Relaxed structures from a DFT study of Co substituting for Si at the coincidence interface of B20 CoSi(001) with Ta-terminated WC-type TaN(0001)

They can include metastable forms and reference structures, such as a clean host or a free molecule. Learned potentials proposed many of the starting structures, and made any amorphous part.

A periodic cell (Co81N63Si79Ta84, net moment 8.4 μB), relaxed in r2SCAN with the first 74 atoms held:
307
Lattice="8.7644 0 0 -4.3822 17.5288 0 -0.3116 -1.0505 22.454" pbc="T T T"
Co 3.882 3.992 0.503
Co -0.502 4.121 0.508
Co 3.947 8.681 0.545
Co -0.561 8.758 0.528
Si 7.466 1.862 0.631
Si 3.067 6.29 0.577
Si -1.336 6.476 0.585
Si 2.982 1.716 0.663
Si 3.086 10.933 0.671
Si -1.466 11.014 0.71
Co -0.606 13.179 0.732
Co -0.593 17.106 0.742
Co 4.016 17.264 0.721
Co 4.055 13.082 0.756
Si 3.081 15.164 0.82
Si 1.692 13.062 0.906
Si -1.637 15.138 0.925
Si 1.684 17.248 0.906
Si 1.688 8.6 0.998
Si 1.69 4.043 1.128
Si 6.053 4.155 1.085
Co 0.833 6.434 1.306
Co 5.19 6.435 1.349
Si 6.054 8.641 1.275
Co 0.816 10.894 1.315
Co 5.2 1.917 1.366
Co 0.803 1.946 1.489
Co 0.853 15.151 1.524
Si -2.711 17.23 1.525
Co 5.17 10.843 1.577
Si -2.705 12.961 1.594
Co -3.662 15.147 1.78
N -0.018 4.941 19.437
N -0.019 -0.039 19.543
N 2.909 -0.026 19.532
N 5.828 0.007 19.532
N 7.292 2.448 19.5
N 1.429 2.474 19.473
N 4.379 2.505 19.486
N 2.913 4.954 19.464
N 5.825 4.983 19.461
N -1.473 7.415 19.494
N 1.437 7.44 19.463
N 4.38 7.473 19.518
N 0.001 9.927 19.483
N 2.921 9.933 19.542
N -2.922 9.959 19.544
N -1.463 12.439 19.6
N 1.44 12.474 19.552
N 4.381 12.469 19.633
N -2.93 14.991 19.624
N 0.008 15.025 19.561
N 2.909 14.967 19.618
Ta -1.467 4.138 20.834
Ta 2.89 1.722 20.862
Ta 2.886 6.648 20.875
Ta -1.422 9.074 20.869
Ta 4.372 -0.806 21.004
Ta 7.263 -0.847 20.96
Ta 0.023 1.628 21.005
Ta 5.803 1.726 21.044
Ta 1.437 4.118 21.017
Ta 4.364 4.226 20.956
Ta 0.008 6.552 20.969
Ta 5.821 6.644 21.05
Ta 1.441 9.048 21.025
Ta 4.381 9.159 21.033
Ta 0.008 11.543 21.02
Ta 2.894 11.606 20.99
Ta -1.439 14.159 20.99
Ta 1.46 -0.855 21.132
Ta 1.414 14.095 21.057
Ta -2.907 11.592 21.153
Ta 4.412 14.145 21.185
Co -1.413 5.434 2.617
Co 2.979 5.402 2.647
Co 7.324 0.996 2.734
Si 3.87 3.239 2.732
Si -0.531 3.276 2.73
Si -0.501 7.727 2.703
Si 3.851 7.709 2.713
Co 2.938 9.846 2.707
Co -1.392 9.89 2.745
Co 3.019 1.009 2.826
Si -0.479 12.102 2.857
Si 3.822 12.085 2.908
Co 2.931 14.169 2.884
Si -0.497 16.392 2.942
Co -1.391 14.209 2.985
Si 3.8 16.443 2.964
Si 0.839 5.478 3.458
Si 5.229 5.482 3.477
Si 0.829 9.892 3.521
Si 0.827 1.082 3.646
Si 5.234 1.059 3.592
Co 1.73 3.212 3.612
Co 6.112 3.208 3.572
Co 1.72 7.633 3.574
Co 6.114 7.643 3.57
Si 5.227 9.879 3.622
Si 0.84 14.224 3.705
Co -2.658 12.009 3.785
Co 1.696 11.996 3.783
Si -3.559 14.236 3.821
Co 1.709 16.344 3.809
Co -2.661 16.38 3.835
Co -0.477 4.17 4.835
Co 3.929 4.156 4.839
Si -1.341 6.314 4.871
Si 3.04 6.307 4.863
Co 3.907 8.547 4.883
Co -0.477 8.558 4.875
Co 3.937 -0.226 5.046
Co 8.278 -0.215 5.044
Si 3.03 1.907 4.99
Si 7.418 1.922 4.975
Si -1.334 10.684 5.036
Si 3.032 10.672 5.03
Co -0.451 12.914 5.08
Co 3.887 12.906 5.079
Si -1.346 15.068 5.148
Si 3.022 15.055 5.145
Si 1.647 4.116 5.696
Si 6.064 4.114 5.698
Co 0.774 6.36 5.744
Co 5.192 6.373 5.741
Si 1.656 8.5 5.731
Co 5.216 1.971 5.84
Si 6.067 8.498 5.764
Si 1.641 -0.27 5.923
Co 0.776 1.957 5.871
Co 0.777 10.737 5.912
Co 5.173 10.73 5.924
Si -2.725 12.854 5.941
Si 1.666 12.853 5.936
Si 1.673 17.25 5.904
Co -3.61 15.111 6.026
Co 0.794 15.119 6.026
Si 3.855 3.291 7.042
Co -1.391 5.414 7.001
Co 2.966 5.44 6.975
Si 3.87 7.676 7.093
Co 2.949 9.787 7.135
Co 7.363 1.049 7.172
Co 2.971 1.062 7.155
Si -0.51 3.3 7.178
Si -0.535 7.652 7.167
Co -1.404 9.78 7.164
Si -0.524 12.029 7.344
Si 3.853 12.021 7.328
Co -1.427 14.165 7.253
Co 2.936 14.176 7.285
Si -0.548 16.434 7.304
Si 3.869 16.455 7.376
Si 5.273 5.518 7.841
Co 1.721 3.296 7.915
Si 0.797 5.47 7.88
Co 1.675 7.611 7.929
Si 5.248 1.183 7.999
Co 6.161 3.254 7.996
Co 6.143 7.59 8.036
Si 0.811 9.816 8.033
Si 5.26 9.854 8.033
Si 0.841 1.135 8.124
Co -2.681 16.404 8.145
Co -2.642 11.987 8.207
Co 1.714 11.955 8.163
Si 0.808 14.236 8.16
Si -3.553 14.262 8.162
Co 1.759 16.388 8.189
Co 3.96 4.22 9.05
Si 3.018 6.316 9.205
Co 3.914 8.541 9.224
Co 3.99 -0.089 9.314
Co -0.547 4.257 9.342
Si 2.986 1.995 9.368
Co -0.512 8.51 9.417
Co 8.206 -0.067 9.535
Co -0.535 12.981 9.516
Co 3.829 12.954 9.481
Si 3.012 10.61 9.645
Si -1.367 10.732 9.812
Si 7.368 2.139 9.917
Si -1.385 6.35 9.933
Si 2.955 15.103 9.852
Si -1.452 15.498 9.926
Si 1.962 4.281 9.953
Si 5.984 4.316 10.034
Co 5.038 2.209 10.148
Co 0.92 6.261 10.073
Co 5.003 6.364 10.08
Si 1.801 8.351 10.081
Si 6.004 -0.029 10.225
Co 0.875 2.339 10.196
Si 5.969 8.435 10.167
Co 1.792 0.129 10.286
Co 0.831 10.524 10.287
Co 5.174 10.672 10.287
Si 1.61 12.798 10.258
Si -2.772 13.008 10.259
Co -3.623 15.24 10.316
Co 0.73 15.194 10.306
Ta 4.344 4.166 12.127
Ta 2.889 6.632 12.137
Ta 2.897 1.649 12.189
Ta 7.315 4.054 12.238
Ta 4.321 9.143 12.241
Ta -1.45 9.246 12.229
Ta -0.034 1.531 12.282
Ta 5.841 1.595 12.342
Ta 1.392 4.159 12.317
Ta 5.87 6.649 12.302
Ta -0.044 6.665 12.287
Ta 2.924 11.636 12.258
Ta 0.001 11.745 12.323
Ta 4.342 14.075 12.341
Ta -1.461 14.158 12.269
Ta 2.921 16.569 12.275
Ta -0.039 16.694 12.267
Ta 1.456 9.226 12.397
Ta -2.945 11.661 12.446
Ta 1.473 14.176 12.421
Ta -2.948 16.608 12.369
N 1.441 2.43 13.709
N 4.365 2.461 13.694
N -0.041 4.993 13.744
N 2.905 4.98 13.673
N 5.825 4.951 13.684
N -1.477 7.516 13.738
N 1.445 7.48 13.728
N 4.371 7.477 13.711
N -0.003 -0.09 13.799
N 2.905 -0.051 13.759
N 5.824 -0.078 13.768
N 7.298 2.45 13.762
N -0.024 10.021 13.78
N 2.924 9.987 13.782
N 5.825 9.965 13.768
N -1.47 12.5 13.822
N 1.45 12.472 13.816
N -2.939 14.938 13.801
N -0.019 14.993 13.783
N 2.928 14.956 13.84
N 4.379 12.459 13.853
Ta 2.907 1.624 15.149
Ta 1.442 4.129 15.15
Ta 4.365 4.13 15.117
Ta 2.908 6.638 15.129
Ta -0.013 1.615 15.183
Ta 5.826 1.619 15.185
Ta 7.285 4.128 15.151
Ta -0.017 6.647 15.164
Ta 5.826 6.638 15.158
Ta -1.475 9.147 15.184
Ta 1.448 9.143 15.207
Ta 4.372 9.137 15.188
Ta 2.913 11.645 15.234
Ta -0.012 11.653 15.234
Ta -1.471 14.149 15.236
Ta -2.932 16.637 15.231
Ta -0.015 16.649 15.205
Ta 2.91 16.642 15.218
Ta -2.93 11.643 15.265
Ta 1.45 14.145 15.259
Ta 4.374 14.138 15.265
N 2.907 -0.046 16.647
N 1.445 2.459 16.606
N 4.367 2.466 16.6
N 7.289 2.453 16.616
N -0.013 4.962 16.595
N 2.908 4.964 16.579
N 5.822 4.965 16.588
N -1.479 7.464 16.612
N 1.45 7.465 16.608
N 4.369 7.468 16.609
N -0.01 9.973 16.647
N -0.012 -0.053 16.663
N 5.83 -0.045 16.653
N 2.917 9.972 16.657
N 5.828 9.969 16.661
N -1.472 12.48 16.698
N 1.454 12.476 16.689
N 4.373 12.476 16.713
N -2.932 14.975 16.706
N -0.013 14.984 16.685
N 2.916 14.976 16.702
Ta 2.908 1.631 18.047
Ta -1.479 4.127 18.025
Ta 1.447 4.13 18.046
Ta 4.368 4.138 18.035
Ta -0.014 6.623 18.047
Ta 2.911 6.628 18.033
Ta -0.016 1.622 18.076
Ta 5.827 1.633 18.08
Ta 5.826 6.632 18.063
Ta -1.473 9.126 18.067
Ta 1.455 9.129 18.087
Ta 4.375 9.134 18.1
Ta -0.007 11.636 18.12
Ta 2.916 11.636 18.131
Ta -1.468 14.147 18.147
Ta 1.452 14.148 18.145
Ta -2.934 16.651 18.141
Ta -0.012 16.663 18.108
Ta 2.909 16.651 18.116
Ta -2.93 11.639 18.164
Ta 4.375 14.143 18.186

A periodic cell (Co81N63Si79Ta84, net moment 0.8 μB), relaxed in r2SCAN with the first 74 atoms held:
307
Lattice="8.7644 0 0 -4.3822 17.5288 0 -0.3116 -1.0505 22.454" pbc="T T T"
Co 3.882 3.992 0.503
Co -0.502 4.121 0.508
Co 3.947 8.681 0.545
Co -0.561 8.758 0.528
Si 7.466 1.862 0.631
Si 3.067 6.29 0.577
Si -1.336 6.476 0.585
Si 2.982 1.716 0.663
Si 3.086 10.933 0.671
Si -1.466 11.014 0.71
Co -0.606 13.179 0.732
Co -0.593 17.106 0.742
Co 4.016 17.264 0.721
Co 4.055 13.082 0.756
Si 3.081 15.164 0.82
Si 1.692 13.062 0.906
Si -1.637 15.138 0.925
Si 1.684 17.248 0.906
Si 1.688 8.6 0.998
Si 1.69 4.043 1.128
Si 6.053 4.155 1.085
Co 0.833 6.434 1.306
Co 5.19 6.435 1.349
Si 6.054 8.641 1.275
Co 0.816 10.894 1.315
Co 5.2 1.917 1.366
Co 0.803 1.946 1.489
Co 0.853 15.151 1.524
Si -2.711 17.23 1.525
Co 5.17 10.843 1.577
Si -2.705 12.961 1.594
Co -3.662 15.147 1.78
N -0.018 4.941 19.437
N -0.019 -0.039 19.543
N 2.909 -0.026 19.532
N 5.828 0.007 19.532
N 7.292 2.448 19.5
N 1.429 2.474 19.473
N 4.379 2.505 19.486
N 2.913 4.954 19.464
N 5.825 4.983 19.461
N -1.473 7.415 19.494
N 1.437 7.44 19.463
N 4.38 7.473 19.518
N 0.001 9.927 19.483
N 2.921 9.933 19.542
N -2.922 9.959 19.544
N -1.463 12.439 19.6
N 1.44 12.474 19.552
N 4.381 12.469 19.633
N -2.93 14.991 19.624
N 0.008 15.025 19.561
N 2.909 14.967 19.618
Ta -1.467 4.138 20.834
Ta 2.89 1.722 20.862
Ta 2.886 6.648 20.875
Ta -1.422 9.074 20.869
Ta 4.372 -0.806 21.004
Ta 7.263 -0.847 20.96
Ta 0.023 1.628 21.005
Ta 5.803 1.726 21.044
Ta 1.437 4.118 21.017
Ta 4.364 4.226 20.956
Ta 0.008 6.552 20.969
Ta 5.821 6.644 21.05
Ta 1.441 9.048 21.025
Ta 4.381 9.159 21.033
Ta 0.008 11.543 21.02
Ta 2.894 11.606 20.99
Ta -1.439 14.159 20.99
Ta 1.46 -0.855 21.132
Ta 1.414 14.095 21.057
Ta -2.907 11.592 21.153
Ta 4.412 14.145 21.185
Co -1.418 5.439 2.62
Co 2.973 5.414 2.65
Co 7.322 1.008 2.738
Si 3.87 3.249 2.734
Si -0.535 3.283 2.73
Si -0.514 7.728 2.697
Si 3.854 7.712 2.713
Co -1.392 9.898 2.745
Co 2.924 9.852 2.699
Co 3.017 1.022 2.827
Si -0.483 12.117 2.854
Si 3.832 12.1 2.9
Co 2.924 14.179 2.888
Si -0.494 16.405 2.944
Co -1.393 14.22 2.989
Si 3.805 16.458 2.966
Si 0.831 5.484 3.455
Si 5.228 5.493 3.481
Si 0.823 9.908 3.524
Si 0.827 1.096 3.644
Si 5.232 1.075 3.599
Co 1.727 3.228 3.62
Co 6.115 3.225 3.582
Co 1.709 7.631 3.588
Co 6.106 7.66 3.573
Si 5.23 9.894 3.625
Si 0.837 14.255 3.713
Co -2.652 12.027 3.784
Co 1.707 12.003 3.769
Si -3.551 14.258 3.829
Co -2.661 16.396 3.837
Co 1.718 16.363 3.814
Co -0.485 4.206 4.844
Co 3.928 4.175 4.845
Si -1.357 6.334 4.875
Si 3.043 6.317 4.869
Co -0.464 8.564 4.866
Co 3.901 8.562 4.871
Co 3.933 -0.203 5.048
Si 3.041 1.931 4.989
Si 7.405 1.94 4.982
Si -1.328 10.703 5.027
Si 3.039 10.692 5.025
Co 8.279 -0.186 5.053
Co -0.449 12.931 5.067
Co 3.885 12.928 5.063
Si -1.34 15.093 5.162
Si 3.025 15.078 5.157
Si 1.645 4.139 5.707
Si 6.06 4.134 5.728
Co 5.186 6.378 5.744
Si 1.658 8.532 5.733
Co 5.214 1.992 5.846
Co 0.753 6.393 5.753
Si 6.059 8.518 5.761
Si 6.05 -0.252 5.918
Si 1.652 -0.238 5.92
Co 0.762 1.994 5.855
Co 0.784 10.771 5.895
Co 5.179 10.764 5.907
Si -2.713 12.89 5.947
Si 1.674 12.893 5.939
Co -3.599 15.14 6.027
Co 0.793 15.136 6.017
Co -1.375 5.452 7.017
Co 2.952 5.46 6.979
Si 3.874 3.327 7.053
Si 3.866 7.703 7.074
Co -1.392 9.81 7.142
Co 2.955 9.827 7.122
Co 2.988 1.103 7.151
Co 7.38 1.083 7.175
Si -0.499 3.35 7.204
Si -0.55 7.669 7.205
Si -0.515 12.057 7.329
Si 3.867 12.056 7.327
Co -1.41 14.208 7.29
Co 2.975 14.207 7.293
Si -0.514 16.483 7.313
Si 3.872 16.483 7.379
Co 1.721 3.329 7.928
Si 0.771 5.527 7.942
Si 5.301 5.566 7.884
Co 1.683 7.652 7.908
Si 5.258 1.215 8.033
Co 6.192 3.307 8.048
Co 6.089 7.639 7.978
Si 0.821 9.858 8.018
Si 5.277 9.886 8.012
Si 0.824 1.198 8.056
Si 0.85 14.278 8.149
Co -2.636 12.008 8.194
Co 1.726 11.993 8.156
Si -3.55 14.297 8.162
Co -2.665 16.481 8.168
Co 1.767 16.451 8.207
Co 3.979 4.255 9.061
Si 2.983 6.337 9.166
Co 3.929 8.592 9.18
Si 3.056 2.078 9.343
Co 3.933 -0.059 9.367
Co -0.478 8.564 9.395
Co 8.259 -0.021 9.545
Co -0.457 4.261 9.455
Co -0.498 12.991 9.489
Co 3.872 12.985 9.5
Si 3.042 10.651 9.621
Si -1.364 15.224 9.641
Si -1.347 10.733 9.775
Si 7.398 2.153 9.925
Si 3.003 15.133 9.861
Si 1.988 4.302 9.979
Si 1.855 8.425 10.038
Si 6.014 4.498 10.051
Co 1.001 6.339 10.121
Co -1.422 6.433 10.116
Co 4.848 6.44 10.132
Si 5.993 8.371 10.128
Si 6.001 -0.019 10.237
Si 1.758 0.067 10.193
Co 0.944 2.267 10.173
Co 5.099 2.285 10.165
Co 0.854 10.558 10.272
Co 5.21 10.656 10.279
Si 1.638 12.818 10.256
Si -2.74 12.994 10.26
Co 0.759 15.222 10.31
Co -3.532 15.288 10.333
Ta 4.32 4.133 12.129
Ta 2.876 6.582 12.138
Ta 2.902 1.575 12.176
Ta 7.301 4.036 12.229
Ta 4.319 9.11 12.201
Ta -1.445 9.215 12.2
Ta -0.022 1.506 12.285
Ta 1.381 4.106 12.316
Ta -0.049 6.606 12.3
Ta 5.858 6.587 12.286
Ta 2.925 11.623 12.253
Ta 0.002 11.731 12.317
Ta 4.356 14.07 12.335
Ta -1.454 14.159 12.252
Ta 2.932 16.56 12.29
Ta -0.014 16.665 12.292
Ta 5.843 1.577 12.351
Ta 1.444 9.192 12.375
Ta -2.938 11.642 12.439
Ta 1.483 14.166 12.426
Ta -2.966 16.584 12.451
N 1.438 2.401 13.713
N 4.354 2.439 13.692
N 5.813 4.925 13.685
N -0.048 4.962 13.745
N 2.898 4.954 13.679
N -1.481 7.491 13.724
N 1.442 7.455 13.719
N 4.365 7.458 13.692
N 5.826 9.944 13.747
N -0.014 -0.104 13.832
N 2.904 -0.066 13.776
N 5.826 -0.097 13.781
N 7.297 2.42 13.767
N -0.026 10.004 13.764
N 2.92 9.966 13.758
N 4.382 12.446 13.844
N -1.468 12.491 13.814
N 1.45 12.457 13.81
N -2.932 14.919 13.816
N 2.933 14.944 13.843
N -0.015 14.979 13.791
Ta 4.359 4.114 15.117
Ta 7.28 4.109 15.149
Ta 2.905 6.623 15.124
Ta 5.821 6.624 15.148
Ta -0.017 1.601 15.193
Ta 2.905 1.61 15.154
Ta 5.824 1.603 15.191
Ta 1.439 4.112 15.15
Ta -0.021 6.631 15.161
Ta -1.477 9.132 15.17
Ta 1.447 9.128 15.194
Ta 4.37 9.123 15.171
Ta -0.012 11.638 15.227
Ta 2.913 11.629 15.225
Ta -1.468 14.134 15.238
Ta -0.014 16.635 15.216
Ta 2.909 16.626 15.232
Ta -2.929 11.629 15.257
Ta 1.452 14.13 15.26
Ta 4.375 14.122 15.267
Ta -2.931 16.624 15.255
N 7.287 2.444 16.619
N 1.444 2.45 16.611
N 4.365 2.456 16.602
N -0.015 4.95 16.593
N 2.905 4.954 16.579
N 5.82 4.955 16.585
N -1.481 7.456 16.605
N 1.449 7.456 16.603
N 4.368 7.459 16.602
N -0.01 9.961 16.639
N 2.916 9.96 16.648
N -0.013 -0.062 16.674
N 2.909 -0.055 16.657
N 5.829 -0.055 16.66
N 5.827 9.957 16.652
N -1.472 12.468 16.695
N 1.455 12.463 16.685
N 4.374 12.463 16.709
N -2.932 14.962 16.712
N -0.012 14.972 16.688
N 2.917 14.964 16.706
Ta 2.907 1.627 18.05
Ta -1.481 4.123 18.025
Ta 1.446 4.126 18.046
Ta 4.367 4.134 18.034
Ta -0.015 6.619 18.044
Ta 2.91 6.624 18.031
Ta -0.017 1.618 18.081
Ta 5.826 1.629 18.083
Ta 5.825 6.628 18.059
Ta -1.474 9.12 18.062
Ta 1.454 9.124 18.082
Ta 4.374 9.129 18.094
Ta -0.007 11.629 18.117
Ta 2.916 11.629 18.128
Ta -1.467 14.139 18.149
Ta 1.452 14.141 18.146
Ta -2.934 16.645 18.148
Ta 2.909 16.645 18.121
Ta -0.011 16.658 18.113
Ta -2.93 11.633 18.161
Ta 4.375 14.136 18.188

A periodic cell (Co81N63Si79Ta84, net moment 0.4 μB), relaxed in r2SCAN with the first 74 atoms held:
307
Lattice="8.7644 0 0 -4.3822 17.5288 0 -0.3116 -1.0505 22.454" pbc="T T T"
Co 3.882 3.992 0.503
Co -0.502 4.121 0.508
Co 3.947 8.681 0.545
Co -0.561 8.758 0.528
Si 7.466 1.862 0.631
Si 3.067 6.29 0.577
Si -1.336 6.476 0.585
Si 2.982 1.716 0.663
Si 3.086 10.933 0.671
Si -1.466 11.014 0.71
Co -0.606 13.179 0.732
Co -0.593 17.106 0.742
Co 4.016 17.264 0.721
Co 4.055 13.082 0.756
Si 3.081 15.164 0.82
Si 1.692 13.062 0.906
Si -1.637 15.138 0.925
Si 1.684 17.248 0.906
Si 1.688 8.6 0.998
Si 1.69 4.043 1.128
Si 6.053 4.155 1.085
Co 0.833 6.434 1.306
Co 5.19 6.435 1.349
Si 6.054 8.641 1.275
Co 0.816 10.894 1.315
Co 5.2 1.917 1.366
Co 0.803 1.946 1.489
Co 0.853 15.151 1.524
Si -2.711 17.23 1.525
Co 5.17 10.843 1.577
Si -2.705 12.961 1.594
Co -3.662 15.147 1.78
N -0.018 4.941 19.437
N -0.019 -0.039 19.543
N 2.909 -0.026 19.532
N 5.828 0.007 19.532
N 7.292 2.448 19.5
N 1.429 2.474 19.473
N 4.379 2.505 19.486
N 2.913 4.954 19.464
N 5.825 4.983 19.461
N -1.473 7.415 19.494
N 1.437 7.44 19.463
N 4.38 7.473 19.518
N 0.001 9.927 19.483
N 2.921 9.933 19.542
N -2.922 9.959 19.544
N -1.463 12.439 19.6
N 1.44 12.474 19.552
N 4.381 12.469 19.633
N -2.93 14.991 19.624
N 0.008 15.025 19.561
N 2.909 14.967 19.618
Ta -1.467 4.138 20.834
Ta 2.89 1.722 20.862
Ta 2.886 6.648 20.875
Ta -1.422 9.074 20.869
Ta 4.372 -0.806 21.004
Ta 7.263 -0.847 20.96
Ta 0.023 1.628 21.005
Ta 5.803 1.726 21.044
Ta 1.437 4.118 21.017
Ta 4.364 4.226 20.956
Ta 0.008 6.552 20.969
Ta 5.821 6.644 21.05
Ta 1.441 9.048 21.025
Ta 4.381 9.159 21.033
Ta 0.008 11.543 21.02
Ta 2.894 11.606 20.99
Ta -1.439 14.159 20.99
Ta 1.46 -0.855 21.132
Ta 1.414 14.095 21.057
Ta -2.907 11.592 21.153
Ta 4.412 14.145 21.185
Co -1.413 5.438 2.615
Co 2.977 5.41 2.647
Co 7.305 0.989 2.733
Si 3.87 3.244 2.73
Si -0.54 3.28 2.725
Si -0.512 7.724 2.699
Si 3.859 7.707 2.717
Co 2.928 9.846 2.701
Co -1.394 9.892 2.747
Co 3.015 1.016 2.82
Si -0.486 12.105 2.859
Si 3.828 12.086 2.905
Co 2.918 14.163 2.885
Si -0.502 16.392 2.941
Co -1.395 14.209 2.989
Si 3.798 16.441 2.957
Si 0.834 5.476 3.449
Si 5.232 5.485 3.477
Si 0.823 9.895 3.527
Si 0.827 1.08 3.631
Si 5.221 1.058 3.594
Co 1.727 3.217 3.603
Co 6.102 3.212 3.572
Co 1.717 7.626 3.586
Co 6.106 7.651 3.58
Si 5.226 9.881 3.63
Si 0.832 14.233 3.714
Co -2.657 12.011 3.788
Co 1.706 11.984 3.78
Si -3.558 14.239 3.826
Co 1.717 16.345 3.809
Co -2.668 16.376 3.831
Co -0.482 4.179 4.836
Co 3.933 4.165 4.839
Si -1.351 6.318 4.861
Si 3.057 6.307 4.867
Co 3.908 8.543 4.89
Co -0.463 8.553 4.87
Co 3.919 -0.224 5.041
Co 8.262 -0.202 5.025
Si 3.03 1.915 4.978
Si 7.391 1.924 4.963
Si -1.335 10.685 5.04
Si 3.036 10.669 5.043
Co -0.458 12.909 5.075
Co 3.879 12.906 5.07
Si 3.011 15.049 5.155
Si -1.352 15.069 5.162
Si 1.647 4.118 5.682
Si 6.053 4.103 5.716
Co 0.766 6.375 5.727
Si 1.664 8.512 5.74
Co 0.757 1.958 5.825
Co 5.193 1.963 5.836
Co 5.201 6.364 5.786
Si 6.068 8.495 5.772
Si 1.632 -0.268 5.907
Co 0.777 10.74 5.915
Co 5.176 10.734 5.926
Si 1.663 12.865 5.949
Si 1.647 17.243 5.907
Si -2.724 12.864 5.952
Co -3.617 15.118 6.025
Co 0.781 15.107 6.018
Si 3.869 3.304 7.046
Co -1.38 5.421 6.985
Co 2.961 5.434 6.967
Co 7.358 1.045 7.134
Co 2.959 1.069 7.128
Si -0.528 3.297 7.142
Si 3.872 7.665 7.107
Co 2.955 9.79 7.149
Si -0.531 7.658 7.169
Co -1.4 9.779 7.167
Si -0.526 12.03 7.339
Si 3.854 12.026 7.341
Co -1.428 14.182 7.291
Co 2.961 14.181 7.294
Si -0.537 16.452 7.302
Si 3.852 16.46 7.38
Co 1.714 3.28 7.882
Si 0.815 5.489 7.859
Si 5.338 5.464 7.932
Co 1.678 7.615 7.928
Si 0.777 1.17 8.034
Si 5.233 1.161 8.01
Co 6.159 3.243 8.013
Co 6.147 7.574 8.028
Si 0.812 9.815 8.043
Si 5.261 9.851 8.035
Co -2.647 11.982 8.203
Co 1.713 11.959 8.167
Si -3.57 14.276 8.162
Si 0.836 14.252 8.153
Co 1.747 16.424 8.2
Co -2.69 16.462 8.159
Co 3.929 4.209 9.062
Si 2.998 6.296 9.203
Co 3.923 8.534 9.226
Si 2.984 2.031 9.315
Co -0.43 4.232 9.255
Co 3.882 -0.093 9.351
Co -0.521 8.482 9.423
Co 8.211 -0.025 9.55
Co -0.516 12.972 9.492
Co 3.847 12.971 9.504
Si 3.016 10.609 9.643
Si -1.387 15.203 9.63
Si -1.366 10.711 9.795
Si 1.923 4.253 9.935
Si 2.979 15.123 9.87
Si 7.32 2.25 10.017
Si -1.396 6.246 9.964
Co 4.99 2.183 10.13
Co 0.883 2.256 10.144
Co 0.916 6.267 10.084
Co 4.964 6.362 10.083
Si 1.805 8.349 10.079
Si 5.963 -0.025 10.225
Si 1.705 0.061 10.181
Co 6.032 4.332 10.222
Si 5.979 8.408 10.167
Co 0.83 10.518 10.286
Co 5.18 10.661 10.29
Si 1.617 12.801 10.26
Si -2.76 12.992 10.26
Co 0.732 15.21 10.31
Co -3.551 15.281 10.331
Ta 4.308 4.12 12.124
Ta 2.893 6.625 12.142
Ta 2.889 1.581 12.16
Ta 7.323 4.087 12.24
Ta 4.326 9.133 12.238
Ta -1.446 9.243 12.226
Ta -1.458 14.169 12.249
Ta -0.032 1.534 12.278
Ta 5.847 1.603 12.329
Ta 1.396 4.139 12.311
Ta 5.871 6.624 12.3
Ta -0.031 6.669 12.29
Ta 2.927 11.634 12.256
Ta 0 11.748 12.32
Ta 4.35 14.079 12.338
Ta 2.92 16.576 12.286
Ta -0.015 16.677 12.292
Ta 1.46 9.226 12.395
Ta -2.939 11.658 12.445
Ta 1.478 14.174 12.423
Ta -2.973 16.592 12.445
N 1.438 2.42 13.706
N 4.353 2.456 13.677
N 5.827 4.943 13.68
N 2.905 4.976 13.676
N -1.479 7.514 13.736
N 1.447 7.48 13.732
N 4.374 7.47 13.709
N -0.019 -0.089 13.825
N 2.9 -0.054 13.771
N 5.824 -0.078 13.775
N 7.299 2.451 13.758
N -0.03 4.997 13.753
N -0.022 10.02 13.777
N 2.927 9.985 13.78
N 5.828 9.961 13.765
N -1.467 12.504 13.818
N 1.45 12.471 13.813
N 4.381 12.459 13.849
N -2.934 14.932 13.816
N -0.017 14.991 13.788
N 2.93 14.957 13.84
Ta 2.905 1.622 15.147
Ta 1.444 4.127 15.148
Ta 4.364 4.126 15.112
Ta 2.911 6.636 15.129
Ta -0.016 1.615 15.187
Ta 5.825 1.618 15.182
Ta 7.288 4.127 15.15
Ta -0.014 6.646 15.166
Ta 5.827 6.635 15.156
Ta -1.474 9.145 15.182
Ta 1.45 9.142 15.207
Ta 4.374 9.135 15.186
Ta 2.914 11.642 15.232
Ta -0.011 11.652 15.232
Ta -1.469 14.146 15.238
Ta -0.015 16.648 15.212
Ta 2.907 16.64 15.227
Ta -2.928 11.642 15.263
Ta 1.451 14.142 15.26
Ta 4.374 14.135 15.268
Ta -2.933 16.636 15.251
N 1.446 2.458 16.607
N 4.366 2.464 16.598
N 7.288 2.451 16.616
N -0.011 4.961 16.595
N 2.908 4.962 16.579
N 5.822 4.964 16.586
N -1.478 7.464 16.611
N 1.451 7.465 16.609
N 4.37 7.466 16.609
N -0.009 9.972 16.646
N -0.014 -0.053 16.671
N 2.908 -0.046 16.653
N 5.829 -0.045 16.656
N 2.918 9.97 16.656
N 5.829 9.967 16.66
N -1.471 12.478 16.698
N 1.455 12.473 16.688
N 4.374 12.473 16.712
N -2.932 14.971 16.711
N -0.013 14.982 16.688
N 2.916 14.973 16.705
Ta 2.908 1.631 18.047
Ta -1.48 4.127 18.024
Ta 1.447 4.13 18.045
Ta 4.368 4.137 18.033
Ta -0.013 6.623 18.047
Ta 2.911 6.628 18.033
Ta -0.017 1.622 18.078
Ta 5.827 1.633 18.08
Ta 5.826 6.632 18.062
Ta -1.473 9.125 18.066
Ta 1.455 9.129 18.087
Ta 4.376 9.134 18.099
Ta -0.007 11.635 18.12
Ta 2.917 11.635 18.131
Ta -1.467 14.145 18.149
Ta 1.452 14.146 18.146
Ta -2.934 16.65 18.146
Ta -0.012 16.663 18.111
Ta 2.908 16.651 18.119
Ta -2.93 11.638 18.164
Ta 4.375 14.142 18.188
